Relaxed structures: SrPt3P

One point defect at a time was put into SrPt3P: Sr vacancy; Pt interstitial; Ar interstitial. The perfect cell has 30 atoms. Its lattice was held, and the atoms relaxed.

SrPt3P (C2/m), relaxed in r2SCAN:
{"group": "C2/m", "cell": {"a": 8.252, "b": 8.252, "c": 5.416, "beta": 90.0}, "sites": [["P", "4i", 0.2498, 0, 0.7239], ["Pt", "2c", 0, 0, 0.5], ["Pt", "2d", 0, 0.5, 0.5], ["Pt", "4f", 0.25, 0.25, 0.5], ["Pt", "4i", 0.25, 0.5, 0.8632], ["Sr", "4g", 0, 0.25, 0]]}

A neutral Sr vacancy in SrPt3P (C2/m), 30-atom cell, relaxed in r2SCAN:
{"group": "C2", "cell": {"a": 13.617, "b": 8.252, "c": 9.871, "beta": 94.02}, "sites": [["P", "4c", 0.0155, 0.4236, 0.7618], ["P", "4c", 0.1565, 0.9152, 0.908], ["P", "4c", 0.1714, 0.9079, 0.4287], ["Pt", "2a", 0, 0.3841, 0], ["Pt", "2a", 0, 0.9418, 0], ["Pt", "4c", 0.031, 0.9005, 0.3031], ["Pt", "4c", 0.0888, 0.1656, 0.8245], ["Pt", "4c", 0.0997, 0.6681, 0.8079], ["Pt", "4c", 0.1163, 0.4392, 0.3837], ["Pt", "4c", 0.1724, 0.4108, 0.6616], ["Pt", "4c", 0.1734, 0.9246, 0.6644], ["Pt", "4c", 0.2063, 0.4139, 0.9531], ["Pt", "4c", 0.2484, 0.1657, 0.4967], ["Sr", "2b", 0, 0.1706, 0.5], ["Sr", "4c", 0.1577, 0.6663, 0.1593], ["Sr", "4c", 0.1605, 0.167, 0.1767]]}

A neutral Sr vacancy in SrPt3P (C2/m), 30-atom cell, relaxed in PBEsol:
{"group": "C2", "cell": {"a": 13.532, "b": 8.173, "c": 9.792, "beta": 93.74}, "sites": [["P", "4c", 0.0104, 0.4211, 0.7547], ["P", "4c", 0.1593, 0.9179, 0.9103], ["P", "4c", 0.171, 0.9098, 0.4278], ["Pt", "2a", 0, 0.4122, 0], ["Pt", "2a", 0, 0.9155, 0], ["Pt", "4c", 0.0309, 0.9022, 0.2984], ["Pt", "4c", 0.0831, 0.1664, 0.8312], ["Pt", "4c", 0.0876, 0.6664, 0.8306], ["Pt", "4c", 0.1228, 0.4338, 0.3886], ["Pt", "4c", 0.1696, 0.4196, 0.6662], ["Pt", "4c", 0.1711, 0.9169, 0.6684], ["Pt", "4c", 0.203, 0.4152, 0.953], ["Pt", "4c", 0.2472, 0.1669, 0.497], ["Sr", "2b", 0, 0.1671, 0.5], ["Sr", "4c", 0.1615, 0.166, 0.1737], ["Sr", "4c", 0.1649, 0.6672, 0.1668]]}

A neutral Pt interstitial in SrPt3P (C2/m), 30-atom cell, relaxed in r2SCAN (doubtful: the result may have an error that comes from the set-up or the analysis):
31
Lattice="5.8352 0 5.416 0 5.8352 5.416 -5.8352 -5.8352 5.416" pbc="T T T"
Pt -1.502 -1.414 2.684
Pt 1.263 1.349 2.672
P 2.947 0.079 3.751
Pt -0.01 3.015 4.608
Sr -2.901 -2.808 5.339
Sr 0.004 0.091 5.376
Sr 5.82 0.098 5.528
Pt 2.917 0.085 6.005
Pt -2.921 0.104 6.145
P -0.007 3.009 6.824
P 0.016 -2.852 7.002
Pt -1.844 -3.897 8.084
Pt -3.99 -1.751 8.084
Pt -1.255 -1.168 8.08
Pt 1.501 -1.217 8.07
Pt 4.348 1.41 8.098
Pt -1.316 1.582 8.07
Pt 1.509 1.597 8.069
Pt 4.016 4.111 8.062
Pt 1.311 4.428 8.099
P -2.947 0.092 9.212
P 2.921 0.101 9.345
Pt 0 -2.808 10.112
Pt 0.009 3.012 10.164
Sr -0.004 0.109 10.641
Sr -2.933 -2.84 10.829
Sr 2.916 3.014 10.792
Pt -2.933 0.094 11.472
P 0.003 -2.794 12.372
Pt 0 0.094 13.5
Pt 1.819 1.913 13.522

A neutral Pt interstitial in SrPt3P (C2/m), 30-atom cell, relaxed in PBEsol (doubtful: the result may have an error that comes from the set-up or the analysis):
31
Lattice="5.7795 0 5.3923 0 5.7795 5.3923 -5.7795 -5.7795 5.3923" pbc="T T T"
Pt -1.494 -1.406 2.672
Pt 1.249 1.336 2.659
P 2.926 0.075 3.759
Pt -0.014 2.993 4.544
Sr -2.87 -2.781 5.319
Sr 0.003 0.09 5.353
Sr 5.766 0.1 5.501
Pt 2.89 0.085 6.013
Pt -2.9 0.107 6.161
P -0.008 2.982 6.76
P 0.018 -2.833 6.946
Pt -1.833 -3.854 8.049
Pt -3.944 -1.742 8.049
Pt -1.242 -1.156 8.047
Pt 1.483 -1.2 8.04
Pt -1.296 1.565 8.033
Pt 1.5 1.588 8.033
Pt 3.97 4.061 8.021
Pt 4.307 1.389 8.065
Pt 1.293 4.39 8.058
P -2.923 0.091 9.205
P 2.89 0.101 9.338
Pt 0.003 -2.785 10.022
Pt 0.009 2.983 10.085
Sr -0.007 0.107 10.597
Sr 2.886 2.987 10.745
Sr -2.905 -2.816 10.778
Pt -2.901 0.09 11.468
P 0.003 -2.763 12.285
Pt 0.002 0.091 13.441
Pt 1.811 1.903 13.469

A neutral Ar interstitial in SrPt3P (C2/m), 30-atom cell, relaxed in r2SCAN:
31
Lattice="5.8352 0 5.416 0 5.8352 5.416 -5.8352 -5.8352 5.416" pbc="T T T"
Pt -1.281 -1.285 2.721
Pt 1.438 1.436 2.696
P 2.871 -0.028 4.001
Pt -0.038 2.861 4.793
Sr -0.038 -0.039 5.271
Sr 2.861 2.88 5.416
Sr -2.993 -2.991 5.464
Pt -2.972 -0.045 6.129
Pt 2.878 -0.027 6.222
P -0.059 -2.989 6.969
P -0.022 2.895 7.046
Pt -1.544 -4.587 8.141
Pt 1.865 -1.959 8.124
Pt -1.937 -1.93 8.094
Pt -4.593 -1.566 8.126
Ar -0.045 -0.049 8.124
Pt 4.493 1.45 8.107
Pt -1.963 1.869 8.124
Pt 4.305 4.303 8.136
Pt 1.472 4.499 8.122
Pt 1.836 1.843 8.154
P -2.989 -0.072 9.202
P 2.895 -0.035 9.279
Pt -0.067 -2.972 10.026
Pt -0.049 2.878 10.119
Sr 2.897 2.899 10.784
Sr 5.795 5.781 10.832
Sr -0.055 -0.056 10.977
Pt -2.955 -0.056 11.455
P -0.067 -2.965 12.247
Pt 1.191 1.187 13.527

A neutral Ar interstitial in SrPt3P (C2/m), 30-atom cell, relaxed in PBEsol:
31
Lattice="5.7795 0 5.3923 0 5.7795 5.3923 -5.7795 -5.7795 5.3923" pbc="T T T"
Pt -1.274 -1.277 2.71
Pt 1.432 1.43 2.685
P 2.843 -0.029 4.01
Pt -0.038 2.838 4.735
Sr -0.038 -0.037 5.25
Sr -2.963 -2.964 5.437
Sr 2.832 2.854 5.392
Pt -2.943 -0.049 6.141
Pt 2.849 -0.025 6.228
P -0.058 -2.958 6.907
P -0.022 2.863 6.986
Pt -1.531 -4.542 8.106
Pt -1.902 -1.899 8.055
Pt 1.837 -1.931 8.088
Pt -4.544 -1.548 8.084
Ar -0.044 -0.049 8.088
Pt 4.448 1.438 8.071
Pt -1.934 1.841 8.088
Pt 1.806 1.809 8.122
Pt 4.256 4.254 8.099
Pt 1.454 4.451 8.093
P -2.956 -0.071 9.191
P 2.864 -0.036 9.27
Pt -0.068 -2.942 9.949
Pt -0.044 2.85 10.036
Sr 2.871 2.87 10.74
Sr 5.738 5.727 10.785
Sr -0.056 -0.055 10.927
Pt -2.931 -0.055 11.442
P -0.064 -2.937 12.167
Pt 1.183 1.181 13.467
